Relaxed surfaces of Zr2NiAs (P21/m)

Miller indices refer to the conventional cell with roughly a = 5.4 Å, b = 3.7 Å, c = 7.6 Å, beta = 110.3°. A slab's termination, or an adsorbate's site, needn't be the most stable one. Unless it was free, the lattice is the bulk crystal's, which may come from another functional.

A (10-1) slab (6 As, 6 Ni and 12 Zr atoms), relaxed in r2SCAN:
24
Lattice="3.7095 0 0 0 7.6405 0 0 0 28.418" pbc="T T F"
As 2.782 2.919 7.544
Ni 2.782 6.774 7.741
Zr 0.927 4.758 8.22
Zr 0.927 1.044 8.255
Zr 2.782 6.753 10.204
Zr 2.782 2.826 10.333
Ni 0.927 0.906 10.914
As 0.927 4.771 10.98
As 2.782 0.965 12.477
Ni 2.782 4.837 12.514
Zr 0.927 2.918 13.141
Zr 0.927 6.636 13.179
Zr 2.782 4.831 15.239
Zr 2.782 0.908 15.277
As 0.927 2.861 15.941
Ni 0.927 6.629 15.904
As 2.782 6.695 17.438
Ni 2.782 2.919 17.504
Zr 0.927 1 18.085
Zr 0.927 4.713 18.214
Zr 2.782 2.782 20.163
Zr 2.782 6.708 20.198
Ni 0.927 4.693 20.677
As 0.927 0.907 20.874

A (10-1) slab (6 As, 6 Ni and 12 Zr atoms), relaxed in r2SCAN:
24
Lattice="3.7095 0 0 0 7.6405 0 0 0 27.8754" pbc="T T F"
Zr 2.782 2.709 7.665
Zr 2.782 6.87 7.66
As 0.927 4.783 8
Ni 0.927 0.955 8.253
Ni 2.782 4.814 9.597
As 2.782 0.972 9.815
Zr 0.927 2.98 10.361
Zr 0.927 6.59 10.391
Zr 2.782 0.888 12.532
Zr 2.782 4.861 12.476
As 0.927 2.868 13.158
Ni 0.927 6.65 13.188
Ni 2.782 2.909 14.688
As 2.782 6.691 14.717
Zr 0.927 1.03 15.344
Zr 0.927 4.698 15.4
Zr 2.782 2.969 17.484
Zr 2.782 6.579 17.515
As 0.927 0.947 18.061
Ni 0.927 4.745 18.279
Ni 2.782 0.963 19.623
As 2.782 4.776 19.875
Zr 0.927 2.688 20.215
Zr 0.927 6.85 20.21

A (012) slab (10 As, 10 Ni and 20 Zr atoms), relaxed in r2SCAN:
40
Lattice="5.3312 0 0 -2.5977 10.2931 0 0 0 26.1555" pbc="T T F"
As 2.698 8.788 7.422
Ni 1.287 3.729 7.733
Zr 1.322 6.356 7.799
Zr 0.056 1.151 7.915
As 2.748 1.817 8.117
Ni -1.248 7.023 8.32
Zr 0.076 9.311 8.271
Zr 4.068 4.367 8.357
Ni 1.331 0.993 10.044
As 2.637 6.13 10.124
Zr 1.296 3.67 10.169
Zr 2.716 8.888 10.267
Zr 0.004 6.756 10.724
Zr 4.017 1.67 10.795
Ni 4.023 4.323 10.894
As 0.086 9.516 10.97
As 2.64 3.441 12.651
Ni -1.322 8.627 12.708
Zr 1.274 0.994 12.769
Zr 2.728 6.208 12.858
Zr 0.006 4.085 13.297
Ni 4.056 1.666 13.448
Zr 1.46 9.299 13.386
As 0.094 6.852 13.505
As 2.647 0.777 15.185
Ni -1.289 5.97 15.261
Zr 2.73 3.537 15.431
Zr -1.283 8.623 15.361
Zr 0.017 1.406 15.888
As 0.097 4.163 16.032
Zr 1.437 6.623 15.987
Ni 1.402 9.3 16.112
Ni 3.982 3.27 17.835
Zr -1.334 5.926 17.799
Zr 2.658 0.982 17.884
As -0.015 8.477 18.038
Zr 2.678 9.142 18.241
Zr 1.412 3.938 18.356
Ni 1.447 6.564 18.422
As 0.035 1.505 18.734

A (111) slab (10 As, 10 Ni and 20 Zr atoms), relaxed in r2SCAN:
40
Lattice="6.4948 0 0 -0.0136 8.4506 0 0 0 26.2408" pbc="T T F"
As 4.831 7.963 7.443
Ni 1.634 3.748 7.716
Zr 3.629 5.47 7.83
Zr 0.468 1.215 7.914
As 5.773 3.799 8.201
Zr 3.618 1.993 8.291
Ni 2.588 8.057 8.416
Zr 0.399 6.346 8.466
Ni 5.955 2.089 10.036
Zr 1.582 3.744 10.203
As 2.715 6.292 10.155
Zr 4.888 8.054 10.319
Zr 1.606 0.401 10.738
Zr 4.891 4.691 10.827
As 3.751 2.17 11.01
Ni 0.484 6.37 11.02
Ni 3.869 0.406 12.645
As 0.599 4.657 12.687
Zr 5.981 2.127 12.798
Zr 2.786 6.405 12.892
Zr 5.939 7.232 13.349
Zr 2.758 3.061 13.443
As 1.645 0.53 13.554
Ni 4.87 4.781 13.596
As 4.987 3.017 15.231
Ni 1.746 7.268 15.221
Zr 3.847 0.496 15.414
Zr 0.638 4.787 15.503
Zr 3.837 5.584 15.922
Zr 0.662 1.443 16.037
As 6.01 7.345 16.086
Ni 2.784 3.098 16.205
Ni 6.137 5.581 17.824
Zr 1.831 7.292 17.775
Zr 5.12 3.194 17.949
As 2.965 1.388 18.04
Zr 1.775 3.972 18.326
Zr 5.096 8.167 18.411
Ni 0.61 1.439 18.525
As 3.895 5.675 18.798

A (100) slab (6 As, 6 Ni and 12 Zr atoms), relaxed in r2SCAN:
24
Lattice="3.7095 0 0 0 7.5929 0 0 0 28.6458" pbc="T T F"
As 0.927 4.74 7.439
Zr 0.927 7.456 8.17
Zr 2.782 2.897 8.317
Ni 2.782 5.718 8.594
Ni 0.927 1.832 9.898
Zr 0.927 4.796 10.343
Zr 2.782 7.57 10.713
As 2.782 2.848 11.125
As 0.927 6.555 12.528
Zr 0.927 1.817 12.957
Zr 2.782 4.642 13.266
Ni 2.782 0.008 13.661
Ni 0.927 3.64 14.984
Zr 0.927 6.598 15.38
Zr 2.782 1.831 15.688
As 2.782 4.685 16.118
As 0.927 0.8 17.521
Zr 0.927 3.671 17.933
Zr 2.782 6.445 18.303
Ni 2.782 1.816 18.748
Ni 0.927 5.523 20.052
Zr 0.927 0.75 20.329
Zr 2.782 3.785 20.476
As 2.782 6.501 21.206
